Relaxed surfaces of CoCu6Ni8 (I4/m)

Miller indices refer to the conventional cell with roughly a = 5.6 Å, c = 10.6 Å. A slab's termination, or an adsorbate's site, needn't be the most stable one. Unless it was free, the lattice is the bulk crystal's, which may come from another functional.

A (123) slab (5 Co, 30 Cu and 40 Ni atoms, net moment 35 μB), relaxed in r2SCAN:
75
Lattice="6.5482 0 0 -2.388 12.2747 0 0 0 22.3094" pbc="T T F"
Cu -1.028 8.711 7.047
Cu 3.178 9.544 7.05
Cu 2.749 0.545 7.055
Ni 0.446 1.386 7.143
Cu 4.625 2.18 7.054
Ni 2.242 3.026 7.148
Ni 1.779 5.424 7.147
Cu 3.64 7.078 7.072
Ni 0.822 10.327 7.137
Ni -1.471 11.186 7.144
Cu 2.716 11.987 7.057
Ni -0.051 3.821 7.152
Co 4.147 4.633 7.173
Ni -0.528 6.26 7.161
Ni 1.296 7.892 7.154
Ni 1.317 0.262 9.12
Cu 5.533 1.078 9.108
Cu 3.205 1.907 9.118
Ni 0.849 2.697 9.131
Ni 5.072 3.544 9.145
Ni 4.601 6.004 9.136
Cu 2.253 6.803 9.139
Ni -0.119 7.646 9.108
Ni 4.115 8.445 9.112
Co 1.786 9.261 9.117
Ni -0.587 10.072 9.079
Ni 3.637 10.888 9.112
Cu 1.289 11.728 9.11
Cu 2.718 4.349 9.173
Cu 0.372 5.172 9.166
Ni 5.967 2.432 11.139
Ni 5.004 7.327 11.147
Cu 0.348 8.972 11.143
Cu 4.55 9.798 11.126
Ni 2.241 10.627 11.136
Cu -0.122 11.439 11.119
Ni 4.055 12.269 11.123
Ni 4.126 0.806 11.171
Co 1.772 1.619 11.155
Ni 3.649 3.243 11.186
Cu 1.278 4.073 11.19
Ni 5.464 4.885 11.173
Cu 3.154 5.714 11.184
Cu 0.808 6.541 11.166
Ni 2.701 8.185 11.163
Cu 0.784 10.34 13.143
Cu -1.561 11.163 13.137
Ni 2.695 0.54 13.178
Cu 0.339 1.331 13.192
Cu 4.56 2.16 13.201
Ni 2.227 2.976 13.189
Cu -0.133 3.784 13.199
Ni 4.067 4.624 13.197
Ni 1.743 5.44 13.23
Co -0.629 6.252 13.192
Ni 3.59 7.067 13.198
Ni 1.275 7.866 13.201
Cu -1.097 8.709 13.171
Ni 3.104 9.508 13.173
Ni 2.633 11.968 13.165
Ni 1.684 9.252 15.149
Co 3.557 10.879 15.137
Ni 1.303 0.211 15.162
Ni 3.098 1.851 15.167
Ni 2.627 4.326 15.166
Ni 0.335 5.185 15.173
Ni -0.14 7.62 15.156
Cu 4.065 8.434 15.238
Ni -0.623 10.088 15.162
Ni 1.207 11.691 15.158
Cu 5.468 1.057 15.256
Cu 0.795 2.692 15.254
Cu 4.989 3.525 15.252
Cu 4.527 5.969 15.26
Cu 2.185 6.801 15.262

A (123) slab with H added as an adsorbate (5 Co, 30 Cu, 1 H and 40 Ni atoms, net moment 34.5 μB), relaxed in r2SCAN with the first 45 atoms held:
76
Lattice="6.5482 0 0 -2.388 12.2747 0 0 0 22.3094" pbc="T T F"
Cu 2.749 0.545 5.805
Cu 4.625 2.18 5.804
Cu 3.64 7.078 5.822
Cu -1.028 8.711 5.797
Cu 3.178 9.544 5.8
Cu 2.716 11.987 5.807
Ni 0.446 1.386 5.893
Ni 2.242 3.026 5.898
Ni -0.051 3.821 5.902
Co 4.147 4.633 5.923
Ni 1.779 5.424 5.897
Ni -0.528 6.26 5.911
Ni 1.296 7.892 5.904
Ni 0.822 10.327 5.887
Ni -1.471 11.186 5.894
Ni -0.587 10.072 7.829
Ni 1.317 0.262 7.87
Cu 5.533 1.078 7.858
Cu 3.205 1.907 7.868
Ni 0.849 2.697 7.881
Ni 5.072 3.544 7.895
Cu 2.718 4.349 7.923
Cu 0.372 5.172 7.916
Ni 4.601 6.004 7.886
Cu 2.253 6.803 7.889
Ni -0.119 7.646 7.858
Ni 4.115 8.445 7.862
Co 1.786 9.261 7.867
Ni 3.637 10.888 7.862
Cu 1.289 11.728 7.86
Ni 4.126 0.806 9.921
Co 1.772 1.619 9.905
Ni 5.967 2.432 9.889
Ni 3.649 3.243 9.936
Cu 1.278 4.073 9.94
Ni 5.464 4.885 9.923
Cu 3.154 5.714 9.934
Cu 0.808 6.541 9.916
Ni 5.004 7.327 9.897
Ni 2.701 8.185 9.913
Cu 0.348 8.972 9.893
Cu 4.55 9.798 9.876
Ni 2.241 10.627 9.886
Cu -0.122 11.439 9.869
Ni 4.055 12.269 9.873
Ni 2.692 0.538 11.929
Cu 0.337 1.33 11.94
Ni 2.224 2.976 11.938
Cu -0.136 3.783 11.949
Ni 4.063 4.623 11.947
Co -0.628 6.257 11.947
Ni 1.274 7.863 11.943
Cu -1.098 8.708 11.924
Ni 3.1 9.505 11.934
Cu 0.784 10.339 11.896
Cu -1.561 11.159 11.895
Ni 2.632 11.965 11.917
Cu 4.557 2.158 11.953
Ni 1.739 5.442 11.98
Ni 3.589 7.068 11.95
Ni 1.297 0.218 13.909
Ni 3.092 1.861 13.918
Ni 2.622 4.326 13.917
Ni 0.329 5.185 13.922
Ni -0.151 7.608 13.93
Ni 1.69 9.271 13.912
Ni -0.638 10.1 13.943
Co 3.545 10.883 13.895
Ni 1.205 11.714 13.903
Cu 5.465 1.062 14.008
Cu 0.789 2.695 14.005
Cu 4.984 3.526 14.003
Cu 4.522 5.966 14.008
Cu 2.184 6.799 14.006
Cu 4.05 8.433 13.983
H 0.286 9 14.83

A (123) slab with H added as an adsorbate (5 Co, 30 Cu, 1 H and 40 Ni atoms, net moment 34.7 μB), relaxed in r2SCAN with the first 45 atoms held:
76
Lattice="6.5482 0 0 -2.388 12.2747 0 0 0 22.3094" pbc="T T F"
Cu 2.749 0.545 5.805
Cu 4.625 2.18 5.804
Cu 3.64 7.078 5.822
Cu -1.028 8.711 5.797
Cu 3.178 9.544 5.8
Cu 2.716 11.987 5.807
Ni 0.446 1.386 5.893
Ni 2.242 3.026 5.898
Ni -0.051 3.821 5.902
Co 4.147 4.633 5.923
Ni 1.779 5.424 5.897
Ni -0.528 6.26 5.911
Ni 1.296 7.892 5.904
Ni 0.822 10.327 5.887
Ni -1.471 11.186 5.894
Ni -0.587 10.072 7.829
Ni 1.317 0.262 7.87
Cu 5.533 1.078 7.858
Cu 3.205 1.907 7.868
Ni 0.849 2.697 7.881
Ni 5.072 3.544 7.895
Cu 2.718 4.349 7.923
Cu 0.372 5.172 7.916
Ni 4.601 6.004 7.886
Cu 2.253 6.803 7.889
Ni -0.119 7.646 7.858
Ni 4.115 8.445 7.862
Co 1.786 9.261 7.867
Ni 3.637 10.888 7.862
Cu 1.289 11.728 7.86
Ni 4.126 0.806 9.921
Co 1.772 1.619 9.905
Ni 5.967 2.432 9.889
Ni 3.649 3.243 9.936
Cu 1.278 4.073 9.94
Ni 5.464 4.885 9.923
Cu 3.154 5.714 9.934
Cu 0.808 6.541 9.916
Ni 5.004 7.327 9.897
Ni 2.701 8.185 9.913
Cu 0.348 8.972 9.893
Cu 4.55 9.798 9.876
Ni 2.241 10.627 9.886
Cu -0.122 11.439 9.869
Ni 4.055 12.269 9.873
Ni 2.695 0.541 11.923
Cu 0.343 1.324 11.95
Cu 4.561 2.158 11.949
Ni 2.227 2.973 11.939
Cu -0.135 3.782 11.949
Ni 4.065 4.622 11.949
Co -0.634 6.25 11.941
Ni 3.588 7.067 11.948
Ni 1.274 7.864 11.95
Cu -1.098 8.714 11.929
Ni 3.101 9.512 11.929
Cu 0.776 10.339 11.899
Cu -1.561 11.163 11.886
Ni 2.63 11.963 11.923
Ni 1.739 5.439 11.98
Ni 1.301 0.208 13.941
Ni 3.088 1.858 13.906
Ni 2.623 4.328 13.918
Ni 0.332 5.182 13.923
Ni -0.137 7.616 13.901
Ni 1.683 9.248 13.89
Co 3.56 10.879 13.913
Ni 1.222 11.693 13.904
Cu 5.455 1.071 14.003
Cu 0.791 2.69 13.999
Cu 4.985 3.527 14.003
Cu 4.524 5.965 14.01
Cu 2.183 6.796 14.014
Cu 4.06 8.418 13.985
Ni -0.617 10.076 13.963
H -1.507 11.147 14.897

A (123) slab with H added as an adsorbate (5 Co, 30 Cu, 1 H and 40 Ni atoms, net moment 34.6 μB), relaxed in r2SCAN with the first 45 atoms held:
76
Lattice="6.5482 0 0 -2.388 12.2747 0 0 0 22.3094" pbc="T T F"
Cu 2.749 0.545 5.805
Cu 4.625 2.18 5.804
Cu 3.64 7.078 5.822
Cu -1.028 8.711 5.797
Cu 3.178 9.544 5.8
Cu 2.716 11.987 5.807
Ni 0.446 1.386 5.893
Ni 2.242 3.026 5.898
Ni -0.051 3.821 5.902
Co 4.147 4.633 5.923
Ni 1.779 5.424 5.897
Ni -0.528 6.26 5.911
Ni 1.296 7.892 5.904
Ni 0.822 10.327 5.887
Ni -1.471 11.186 5.894
Ni -0.587 10.072 7.829
Ni 1.317 0.262 7.87
Cu 5.533 1.078 7.858
Cu 3.205 1.907 7.868
Ni 0.849 2.697 7.881
Ni 5.072 3.544 7.895
Cu 2.718 4.349 7.923
Cu 0.372 5.172 7.916
Ni 4.601 6.004 7.886
Cu 2.253 6.803 7.889
Ni -0.119 7.646 7.858
Ni 4.115 8.445 7.862
Co 1.786 9.261 7.867
Ni 3.637 10.888 7.862
Cu 1.289 11.728 7.86
Ni 4.126 0.806 9.921
Co 1.772 1.619 9.905
Ni 5.967 2.432 9.889
Ni 3.649 3.243 9.936
Cu 1.278 4.073 9.94
Ni 5.464 4.885 9.923
Cu 3.154 5.714 9.934
Cu 0.808 6.541 9.916
Ni 5.004 7.327 9.897
Ni 2.701 8.185 9.913
Cu 0.348 8.972 9.893
Cu 4.55 9.798 9.876
Ni 2.241 10.627 9.886
Cu -0.122 11.439 9.869
Ni 4.055 12.269 9.873
Ni 2.694 0.534 11.931
Cu 0.339 1.329 11.941
Ni 2.223 2.975 11.938
Cu -0.137 3.783 11.95
Ni 4.063 4.622 11.948
Co -0.633 6.254 11.945
Ni 3.587 7.067 11.947
Cu -1.097 8.712 11.926
Ni 3.104 9.506 11.925
Cu 0.786 10.34 11.893
Cu -1.562 11.159 11.892
Ni 2.633 11.969 11.915
Cu 4.557 2.158 11.951
Ni 1.738 5.439 11.982
Ni 1.274 7.867 11.951
Ni 1.282 0.226 13.914
Ni 3.09 1.851 13.914
Ni 2.62 4.326 13.915
Ni 0.328 5.181 13.926
Ni -0.151 7.601 13.905
Ni 1.672 9.261 13.915
Ni -0.638 10.089 13.941
Co 3.552 10.877 13.895
Ni 1.2 11.696 13.929
Cu 5.454 1.058 14.001
Cu 0.786 2.694 14.005
Cu 4.98 3.525 14.003
Cu 4.517 5.964 14.011
Cu 2.178 6.806 14.007
Cu 4.054 8.432 13.98
H 0.758 10.316 14.876

A (123) slab with S added as an adsorbate (5 Co, 30 Cu, 40 Ni and 1 S atoms, net moment 34 μB), relaxed in r2SCAN with the first 45 atoms held:
76
Lattice="6.5482 0 0 -2.388 12.2747 0 0 0 22.3094" pbc="T T F"
Cu 2.749 0.545 5.805
Cu 4.625 2.18 5.804
Cu 3.64 7.078 5.822
Cu -1.028 8.711 5.797
Cu 3.178 9.544 5.8
Cu 2.716 11.987 5.807
Ni 0.446 1.386 5.893
Ni 2.242 3.026 5.898
Ni -0.051 3.821 5.902
Co 4.147 4.633 5.923
Ni 1.779 5.424 5.897
Ni -0.528 6.26 5.911
Ni 1.296 7.892 5.904
Ni 0.822 10.327 5.887
Ni -1.471 11.186 5.894
Ni -0.587 10.072 7.829
Ni 1.317 0.262 7.87
Cu 5.533 1.078 7.858
Cu 3.205 1.907 7.868
Ni 0.849 2.697 7.881
Ni 5.072 3.544 7.895
Cu 2.718 4.349 7.923
Cu 0.372 5.172 7.916
Ni 4.601 6.004 7.886
Cu 2.253 6.803 7.889
Ni -0.119 7.646 7.858
Ni 4.115 8.445 7.862
Co 1.786 9.261 7.867
Ni 3.637 10.888 7.862
Cu 1.289 11.728 7.86
Ni 4.126 0.806 9.921
Co 1.772 1.619 9.905
Ni 5.967 2.432 9.889
Ni 3.649 3.243 9.936
Cu 1.278 4.073 9.94
Ni 5.464 4.885 9.923
Cu 3.154 5.714 9.934
Cu 0.808 6.541 9.916
Ni 5.004 7.327 9.897
Ni 2.701 8.185 9.913
Cu 0.348 8.972 9.893
Cu 4.55 9.798 9.876
Ni 2.241 10.627 9.886
Cu -0.122 11.439 9.869
Ni 4.055 12.269 9.873
Ni 2.688 0.536 11.926
Cu 0.33 1.334 11.934
Ni 2.218 2.975 11.936
Cu -0.142 3.781 11.944
Ni 4.058 4.624 11.947
Co -0.624 6.248 11.936
Ni 3.594 7.072 11.95
Ni 1.28 7.872 11.942
Cu -1.082 8.71 11.943
Ni 3.113 9.508 11.927
Cu 0.787 10.333 11.925
Cu -1.56 11.166 11.887
Ni 2.629 11.969 11.913
Cu 4.55 2.159 11.95
Ni 1.733 5.442 11.978
Ni 1.28 0.247 13.9
Ni 3.087 1.875 13.917
Ni 2.622 4.324 13.916
Ni 0.325 5.167 13.915
Co 3.536 10.906 13.876
Ni 1.203 11.752 13.917
Cu 5.459 1.078 14.007
Cu 0.786 2.701 14.004
Cu 4.98 3.524 14.004
Cu 4.515 5.95 14.003
Cu 2.185 6.787 14.003
Ni -0.169 7.57 13.965
Cu 4.053 8.428 13.985
Ni 1.736 9.271 13.951
Ni -0.689 10.15 13.979
S 0.277 8.999 15.476

A (123) slab with S added as an adsorbate (5 Co, 30 Cu, 40 Ni and 1 S atoms, net moment 34.2 μB), relaxed in r2SCAN with the first 45 atoms held:
76
Lattice="6.5482 0 0 -2.388 12.2747 0 0 0 22.3094" pbc="T T F"
Cu 2.749 0.545 5.805
Cu 4.625 2.18 5.804
Cu 3.64 7.078 5.822
Cu -1.028 8.711 5.797
Cu 3.178 9.544 5.8
Cu 2.716 11.987 5.807
Ni 0.446 1.386 5.893
Ni 2.242 3.026 5.898
Ni -0.051 3.821 5.902
Co 4.147 4.633 5.923
Ni 1.779 5.424 5.897
Ni -0.528 6.26 5.911
Ni 1.296 7.892 5.904
Ni 0.822 10.327 5.887
Ni -1.471 11.186 5.894
Ni -0.587 10.072 7.829
Ni 1.317 0.262 7.87
Cu 5.533 1.078 7.858
Cu 3.205 1.907 7.868
Ni 0.849 2.697 7.881
Ni 5.072 3.544 7.895
Cu 2.718 4.349 7.923
Cu 0.372 5.172 7.916
Ni 4.601 6.004 7.886
Cu 2.253 6.803 7.889
Ni -0.119 7.646 7.858
Ni 4.115 8.445 7.862
Co 1.786 9.261 7.867
Ni 3.637 10.888 7.862
Cu 1.289 11.728 7.86
Ni 4.126 0.806 9.921
Co 1.772 1.619 9.905
Ni 5.967 2.432 9.889
Ni 3.649 3.243 9.936
Cu 1.278 4.073 9.94
Ni 5.464 4.885 9.923
Cu 3.154 5.714 9.934
Cu 0.808 6.541 9.916
Ni 5.004 7.327 9.897
Ni 2.701 8.185 9.913
Cu 0.348 8.972 9.893
Cu 4.55 9.798 9.876
Ni 2.241 10.627 9.886
Cu -0.122 11.439 9.869
Ni 4.055 12.269 9.873
Ni 2.698 0.536 11.93
Cu 0.339 1.329 11.936
Cu 4.554 2.158 11.947
Ni 2.219 2.975 11.937
Cu -0.141 3.783 11.946
Ni 4.061 4.619 11.946
Co -0.634 6.255 11.943
Ni 3.586 7.07 11.942
Ni 1.283 7.863 11.938
Cu -1.091 8.715 11.931
Ni 3.109 9.504 11.924
Cu 0.793 10.34 11.925
Cu -1.56 11.158 11.891
Ni 2.631 11.974 11.916
Ni 1.734 5.436 11.978
Ni 1.263 0.24 13.906
Ni 3.084 1.872 13.91
Ni 2.62 4.318 13.914
Ni 0.328 5.172 13.923
Ni -0.149 7.576 13.902
Ni 1.71 9.195 13.945
Co 3.535 10.882 13.878
Cu 5.457 1.08 13.996
Cu 0.781 2.698 14.004
Cu 4.98 3.527 14.005
Cu 4.518 5.951 14.009
Cu 2.184 6.775 14.003
Cu 4.057 8.403 13.977
Ni -0.708 10.083 13.985
Ni 1.207 11.755 13.97
S 0.777 10.31 15.494
